Relaxed structures: Pm-3m YZn(100) on Fm-3m Ca(100)

5 cells of YZn(100) on 4 of Ca(100), with [02-1] along [011]; the film is strained by −1.1% and −1.1% in the plane and +1.1% along its normal. The learned potential PET-MAD placed the film on the substrate, for up to three pairs of terminations. DFT then relaxed up to 6 Å on each side of the interface, with the rest of the substrate held and the rest of the film rigid, and the same atoms of each slab alone.

The interface (20 Ca, 20 Y and 20 Zn atoms), relaxed in r2SCAN+rVV10:
60
Lattice="7.8559 0 0 0 7.8559 0 0 0 40.32" pbc="T T F"
Ca 3.927 3.919 7.401
Ca 7.855 3.919 7.401
Ca 3.927 7.847 7.401
Ca 7.855 7.847 7.401
Ca 1.961 1.96 10.085
Ca 5.889 1.96 10.085
Ca 1.961 5.888 10.085
Ca 5.889 5.888 10.085
Ca 0 0 12.845
Ca 3.928 0 12.845
Ca 0 3.928 12.845
Ca 3.928 3.928 12.845
Ca 1.964 1.965 15.507
Ca 5.895 5.895 15.507
Ca 1.967 5.893 15.699
Ca 5.891 1.968 15.761
Ca 3.31 0.405 18.632
Ca 0.629 3.534 18.632
Ca 4.333 4.557 18.632
Ca 7.462 7.24 18.631
Zn 1.97 5.898 20.434
Zn 0.799 1.238 20.636
Zn 3.143 2.702 20.634
Zn 6.631 4.726 20.634
Zn 5.166 7.071 20.634
Y 5.899 1.971 21.854
Y 2.859 0.334 22.443
Y 1.083 3.606 22.443
Y 4.263 5.01 22.442
Y 7.535 6.787 22.443
Zn 0.343 1.247 24.115
Zn 3.598 2.694 24.115
Zn 6.622 4.271 24.115
Zn 5.175 7.527 24.115
Zn 1.971 5.899 24.193
Y 2.756 0.4 25.905
Y 5.899 1.971 25.905
Y 1.185 3.542 25.905
Y 4.327 5.113 25.905
Y 7.47 6.684 25.905
Zn 0.399 1.185 27.701
Zn 3.542 2.757 27.701
Zn 6.684 4.328 27.701
Zn 1.971 5.899 27.701
Zn 5.113 7.47 27.701
Y 2.756 0.398 29.475
Y 5.899 1.969 29.475
Y 1.185 3.54 29.475
Y 4.327 5.112 29.475
Y 7.47 6.683 29.475
Zn 0.399 1.183 31.33
Zn 3.542 2.755 31.33
Zn 6.684 4.326 31.33
Zn 1.971 5.897 31.33
Zn 5.113 7.468 31.33
Y 2.756 0.392 32.991
Y 5.898 1.964 32.991
Y 1.185 3.535 32.991
Y 4.327 5.106 32.991
Y 7.469 6.677 32.991

The strained slab of Pm-3m YZn(100) alone (20 Y and 20 Zn atoms), relaxed in r2SCAN+rVV10:
40
Lattice="7.8559 0 0 0 7.8559 0 0 0 25.6" pbc="T T F"
Zn 0.401 1.192 6.575
Zn 3.53 2.753 6.574
Zn 6.687 4.329 6.573
Zn 1.964 5.898 6.575
Zn 5.106 7.472 6.573
Y 2.753 0.399 8.299
Y 5.894 1.973 8.296
Y 1.181 3.544 8.3
Y 4.324 5.113 8.296
Y 7.465 6.688 8.297
Zn 0.396 1.186 10.107
Zn 3.537 2.759 10.107
Zn 6.679 4.332 10.107
Zn 1.967 5.901 10.108
Zn 5.109 7.469 10.107
Y 2.752 0.402 11.878
Y 5.894 1.973 11.878
Y 1.181 3.544 11.878
Y 4.323 5.115 11.878
Y 7.466 6.686 11.878
Zn 0.395 1.187 13.674
Zn 3.538 2.759 13.674
Zn 6.68 4.33 13.674
Zn 1.966 5.901 13.674
Zn 5.109 7.472 13.674
Y 2.752 0.4 15.447
Y 5.894 1.971 15.447
Y 1.181 3.542 15.447
Y 4.323 5.114 15.447
Y 7.466 6.685 15.447
Zn 0.395 1.185 17.303
Zn 3.538 2.756 17.303
Zn 6.68 4.328 17.303
Zn 1.966 5.899 17.303
Zn 5.109 7.47 17.303
Y 2.752 0.394 18.963
Y 5.894 1.965 18.963
Y 1.18 3.537 18.963
Y 4.323 5.108 18.963
Y 7.465 6.679 18.963

The interface (20 Ca, 20 Y and 20 Zn atoms), relaxed in r2SCAN+rVV10:
60
Lattice="7.8559 0 0 0 7.8559 0 0 0 40.32" pbc="T T F"
Ca 3.927 3.919 6.919
Ca 7.855 3.919 6.919
Ca 3.927 7.847 6.919
Ca 7.855 7.847 6.919
Ca 1.961 1.96 9.603
Ca 5.889 1.96 9.603
Ca 1.961 5.888 9.603
Ca 5.889 5.888 9.603
Ca 0 0 12.363
Ca 3.928 0 12.363
Ca 0 3.928 12.363
Ca 3.928 3.928 12.363
Ca 1.968 1.961 15.015
Ca 5.892 5.895 15.014
Ca 5.897 1.966 15.306
Ca 1.966 5.888 15.262
Ca 3.358 0.426 18.07
Ca 0.588 3.492 18.072
Ca 4.369 4.501 18.07
Ca 7.432 7.276 18.069
Y 1.973 5.884 20.828
Y 0.446 1.212 21.101
Y 3.504 2.698 21.1
Y 6.645 4.35 21.103
Y 5.161 7.413 21.099
Zn 2.763 0.302 22.741
Zn 1.189 3.607 22.741
Zn 4.25 5.098 22.74
Zn 7.553 6.668 22.741
Zn 5.902 1.952 22.808
Y 0.415 1.191 24.571
Y 3.536 2.718 24.572
Y 6.666 4.322 24.573
Y 1.974 5.883 24.57
Y 5.139 7.441 24.573
Zn 2.76 0.382 26.307
Zn 5.903 1.953 26.307
Zn 1.189 3.525 26.307
Zn 4.331 5.096 26.307
Zn 7.474 6.667 26.307
Y 0.404 1.168 28.102
Y 3.546 2.739 28.102
Y 6.688 4.31 28.102
Y 1.975 5.881 28.102
Y 5.117 7.453 28.102
Zn 2.764 0.383 29.888
Zn 5.906 1.955 29.888
Zn 1.192 3.526 29.888
Zn 4.335 5.097 29.888
Zn 7.477 6.668 29.888
Y 0.403 1.163 31.694
Y 3.545 2.734 31.694
Y 6.687 4.305 31.694
Y 1.974 5.876 31.694
Y 5.116 7.447 31.694
Zn 2.762 0.379 33.336
Zn 5.904 1.95 33.336
Zn 1.191 3.521 33.336
Zn 4.333 5.092 33.336
Zn 7.475 6.663 33.336

The strained slab of Pm-3m YZn(100) alone (20 Y and 20 Zn atoms), relaxed in r2SCAN+rVV10:
40
Lattice="7.8559 0 0 0 7.8559 0 0 0 25.6" pbc="T T F"
Y 0.404 1.169 6.743
Y 3.547 2.739 6.743
Y 6.688 4.311 6.743
Y 1.975 5.882 6.741
Y 5.119 7.453 6.742
Zn 2.761 0.382 8.356
Zn 5.903 1.954 8.357
Zn 1.19 3.527 8.356
Zn 4.33 5.097 8.356
Zn 7.476 6.668 8.356
Y 0.404 1.169 10.184
Y 3.546 2.74 10.184
Y 6.689 4.311 10.184
Y 1.975 5.883 10.185
Y 5.118 7.453 10.184
Zn 2.761 0.383 11.936
Zn 5.903 1.955 11.936
Zn 1.189 3.526 11.936
Zn 4.332 5.097 11.936
Zn 7.474 6.668 11.936
Y 0.404 1.169 13.732
Y 3.546 2.74 13.732
Y 6.689 4.311 13.732
Y 1.975 5.883 13.732
Y 5.117 7.454 13.732
Zn 2.764 0.385 15.518
Zn 5.906 1.956 15.518
Zn 1.193 3.527 15.518
Zn 4.335 5.098 15.518
Zn 7.477 6.669 15.518
Y 0.403 1.164 17.324
Y 3.546 2.735 17.324
Y 6.688 4.306 17.324
Y 1.974 5.877 17.324
Y 5.117 7.449 17.324
Zn 2.762 0.38 18.966
Zn 5.905 1.951 18.966
Zn 1.191 3.522 18.966
Zn 4.333 5.093 18.966
Zn 7.476 6.665 18.966
